Relaxed structures: C2/c LiTa3O8(010) on P63mc ZnO(10-10)

1 cell of LiTa3O8(010) on 3 of ZnO(10-10), with [001] along [0001]; the film is strained by +4.1% and +2.7% in the plane and −2.3% along its normal. The learned potential PET-MAD placed the film on the substrate, for up to three pairs of terminations. DFT then relaxed up to 6 Å on each side of the interface, with the rest of the substrate held and the rest of the film rigid, and the same atoms of each slab alone.

The interface (8 Li, 112 O, 24 Ta and 48 Zn atoms), relaxed in r2SCAN+rVV10:
192
Lattice="0 5.2019 0 -9.6961 0 0 0 0 57.6" pbc="T T F"
O -8.083 3.217 7.007
O -4.851 3.217 7.007
O -1.619 3.217 7.007
Zn -8.087 5.027 7.33
Zn -4.855 5.027 7.33
Zn -1.623 5.027 7.33
Zn -6.467 2.608 7.809
Zn -3.235 2.608 7.809
Zn -0.003 2.608 7.809
O -6.471 0.644 7.935
O -3.239 0.644 7.935
O -0.007 0.644 7.935
O -6.465 3.235 9.765
O -3.233 3.235 9.765
O -0.001 3.235 9.765
Zn -6.465 5.194 9.838
Zn -3.233 5.194 9.838
Zn -0.001 5.194 9.838
O -8.081 0.644 10.714
O -4.849 0.644 10.714
O -1.617 0.644 10.714
Zn -8.081 2.624 10.682
Zn -4.849 2.624 10.682
Zn -1.617 2.624 10.682
Zn -8.08 0.002 12.568
Zn -4.848 0.002 12.568
Zn -1.616 0.002 12.568
O -8.08 3.228 12.568
O -4.848 3.228 12.568
O -1.616 3.228 12.568
O -6.464 0.627 13.501
O -3.232 0.627 13.501
O 0 0.627 13.501
Zn -6.464 2.603 13.501
Zn -3.232 2.603 13.501
Zn 0 2.603 13.501
Zn -6.464 0.002 15.367
Zn -3.232 0.002 15.367
Zn 0 0.002 15.367
O -6.464 3.228 15.367
O -3.232 3.228 15.367
O 0 3.228 15.367
O -8.08 0.627 16.3
O -4.848 0.627 16.3
O -1.616 0.627 16.3
Zn -8.08 2.603 16.3
Zn -4.848 2.603 16.3
Zn -1.616 2.603 16.3
Zn -8.08 0.002 18.166
Zn -4.848 0.002 18.166
Zn -1.616 0.002 18.166
O -8.08 3.228 18.166
O -4.848 3.228 18.166
O -1.616 3.228 18.166
O -6.464 0.627 19.099
O -3.232 0.627 19.099
O 0 0.627 19.099
Zn -6.464 2.603 19.099
Zn -3.232 2.603 19.099
Zn 0 2.603 19.099
Zn -6.464 0.002 20.965
Zn -3.232 0.002 20.965
Zn 0 0.002 20.965
O -6.464 3.228 20.965
O -3.232 3.228 20.965
O 0 3.228 20.965
O -8.08 0.627 21.898
O -4.848 0.627 21.898
O -1.616 0.627 21.898
Zn -8.08 2.603 21.898
Zn -4.848 2.603 21.898
Zn -1.616 2.603 21.898
O -1.659 3.261 23.739
Zn -8.092 0.011 23.765
Zn -1.647 0.032 23.78
O -8.054 3.237 23.755
O -4.836 3.224 23.763
Zn -4.804 5.197 23.764
O -0.016 0.669 24.646
Zn -0.022 2.631 24.612
O -6.433 0.601 24.662
Zn -6.449 2.566 24.658
Zn -3.228 2.621 24.714
O -3.247 0.645 24.793
O -0.024 3.344 26.418
Zn -6.556 5.109 26.486
Zn -0.007 0.103 26.572
O -6.426 3.152 26.559
O -3.242 3.301 26.567
Zn -3.105 0.06 26.689
Zn -8.159 2.527 27.274
O -8.043 0.631 27.367
O -1.563 0.808 27.546
Zn -4.808 2.662 27.458
Zn -1.527 2.728 27.48
O -4.964 0.513 27.663
O -8.981 2.702 29.074
O -1.899 3.753 29.134
Li -0.989 0.349 29.393
O -4.383 2.32 29.386
O -6.506 4.164 29.395
Ta -5.442 0.516 29.549
Ta -7.945 3.269 30.409
Ta -2.946 3.105 30.456
O -6.736 1.517 30.554
O -4.135 4.916 30.627
O -2.087 1.453 30.808
O -8.81 4.917 30.835
O -8.798 2.295 31.946
O -2.079 4.12 31.962
O -4.17 2.258 32.14
O -6.674 4.166 32.139
Ta -7.925 0.647 32.337
Ta -2.973 0.553 32.392
Li -0.575 3.21 33.177
Ta -5.455 3.196 33.313
O -6.531 1.556 33.367
O -4.333 4.862 33.406
O -1.747 1.293 33.59
O -9.116 5.135 33.587
O -4.266 2.523 34.827
O -6.599 3.891 34.83
O -9.194 2.277 35.008
O -1.674 4.143 35.009
Ta -0.587 0.608 35.099
Li -5.438 0.613 35.251
Ta -7.825 3.165 36.052
Ta -3.046 3.254 36.052
O -1.865 1.504 36.299
O -9.001 4.916 36.297
O -6.916 1.548 36.455
O -3.951 4.872 36.456
O -3.952 2.271 37.586
O -6.917 4.15 37.589
O -9.004 2.317 37.742
O -1.863 4.106 37.742
Ta -7.822 0.565 37.989
Ta -3.044 0.655 37.99
Li -5.435 3.21 38.791
Ta -0.585 3.212 38.942
O -1.672 1.539 39.033
O -9.196 4.88 39.031
O -6.599 1.295 39.213
O -4.266 5.125 39.214
O -9.114 2.523 40.445
O -1.751 3.891 40.448
O -4.346 2.277 40.626
O -6.522 4.143 40.628
Ta -5.435 0.608 40.718
Li -0.59 0.613 40.869
Ta -2.977 3.165 41.671
Ta -7.894 3.254 41.671
O -6.713 1.504 41.918
O -4.153 4.916 41.916
O -2.068 1.548 42.073
O -8.799 4.872 42.074
O -8.8 2.271 43.205
O -2.069 4.15 43.207
O -4.155 2.317 43.36
O -6.711 4.106 43.36
Ta -2.974 0.565 43.607
Ta -7.892 0.655 43.608
Li -0.587 3.21 44.41
Ta -5.433 3.212 44.56
O -4.348 4.88 44.65
O -6.52 1.539 44.652
O -1.751 1.295 44.832
O -9.114 5.125 44.832
O -9.12 2.197 46.104
O -4.292 2.551 46.07
O -6.58 3.88 46.053
O -1.774 4.25 46.166
Ta -0.597 0.606 46.355
Li -5.409 0.604 46.473
Ta -7.727 2.945 47.195
Ta -3.168 3.451 47.266
O -9.164 4.598 47.541
O -6.856 1.32 47.616
O -1.672 1.828 47.561
O -4.017 5.072 47.697
O -8.93 1.998 48.761
O -3.962 2.462 48.792
O -6.903 3.889 48.768
O -1.93 4.373 48.828
Ta -7.783 0.327 49.219
Ta -3.051 0.838 49.302
Ta -0.568 3.184 49.402
Li -5.675 2.633 49.79
O -1.604 1.935 50.292
O -9.188 4.453 50.258
O -6.795 1.145 50.411
O -4.012 0.243 50.605

The strained slab of C2/c LiTa3O8(010) alone (8 Li, 64 O and 24 Ta atoms), relaxed in r2SCAN+rVV10:
96
Lattice="0 5.2019 0 -9.6961 0 0 0 0 34.56" pbc="T T F"
O -8.821 2.87 6.496
O -1.923 3.742 6.695
O -4.335 1.872 6.857
O -6.429 4.57 6.858
Li -0.814 0.067 7.274
Ta -5.391 0.623 7.753
Ta -7.878 3.471 7.806
Ta -2.918 2.937 7.885
O -2.046 1.288 8.342
O -6.791 1.791 8.285
O -4.059 4.6 8.339
O -8.809 5.084 8.317
O -8.861 2.494 9.427
O -4.337 1.962 9.543
O -2.005 3.913 9.503
O -6.504 4.446 9.56
Ta -8.023 0.875 9.842
Ta -2.867 0.343 9.909
Li -0.559 3.212 10.681
Ta -5.45 3.215 10.776
O -6.619 1.654 10.952
O -4.259 4.79 11.002
O -9.137 5.162 11.044
O -1.735 1.289 11.063
O -4.263 2.53 12.279
O -6.596 3.899 12.282
O -9.191 2.285 12.46
O -1.671 4.15 12.461
Ta -0.584 0.616 12.551
Li -5.435 0.62 12.703
Ta -7.822 3.172 13.504
Ta -3.043 3.262 13.504
O -8.998 4.923 13.749
O -1.862 1.512 13.751
O -6.914 1.556 13.906
O -3.948 4.879 13.907
O -3.949 2.278 15.038
O -6.914 4.157 15.041
O -9.001 2.324 15.194
O -1.86 4.114 15.194
Ta -7.819 0.572 15.441
Ta -3.041 0.662 15.442
Li -5.432 3.218 16.243
Ta -0.582 3.219 16.394
O -1.669 1.547 16.485
O -9.193 4.887 16.483
O -6.596 1.302 16.665
O -4.263 5.133 16.666
O -9.111 2.53 17.897
O -1.748 3.899 17.9
O -4.343 2.285 18.078
O -6.519 4.15 18.08
Ta -5.432 0.616 18.17
Li -0.587 0.62 18.321
Ta -2.974 3.172 19.123
Ta -7.891 3.262 19.123
O -6.71 1.512 19.37
O -4.15 4.923 19.368
O -2.066 1.556 19.525
O -8.796 4.879 19.526
O -8.797 2.278 20.656
O -2.066 4.157 20.659
O -4.153 2.324 20.812
O -6.708 4.114 20.812
Ta -2.971 0.572 21.059
Ta -7.889 0.662 21.06
Li -0.584 3.218 21.862
Ta -5.43 3.219 22.012
O -6.517 1.547 22.103
O -4.345 4.887 22.102
O -1.748 1.302 22.284
O -9.111 5.133 22.284
O -4.289 2.558 23.522
O -6.577 3.888 23.505
O -9.117 2.205 23.556
O -1.771 4.258 23.618
Ta -0.594 0.614 23.807
Li -5.406 0.612 23.925
Ta -7.724 2.953 24.647
Ta -3.166 3.459 24.718
O -1.67 1.836 25.013
O -9.161 4.606 24.993
O -6.853 1.327 25.068
O -4.014 5.08 25.149
O -8.927 2.005 26.213
O -3.959 2.469 26.244
O -6.901 3.897 26.22
O -1.927 4.381 26.28
Ta -7.78 0.335 26.671
Ta -3.048 0.845 26.753
Ta -0.565 3.192 26.853
Li -5.672 2.641 27.242
O -1.601 1.942 27.744
O -9.185 4.46 27.71
O -6.792 1.153 27.862
O -4.01 0.251 28.057
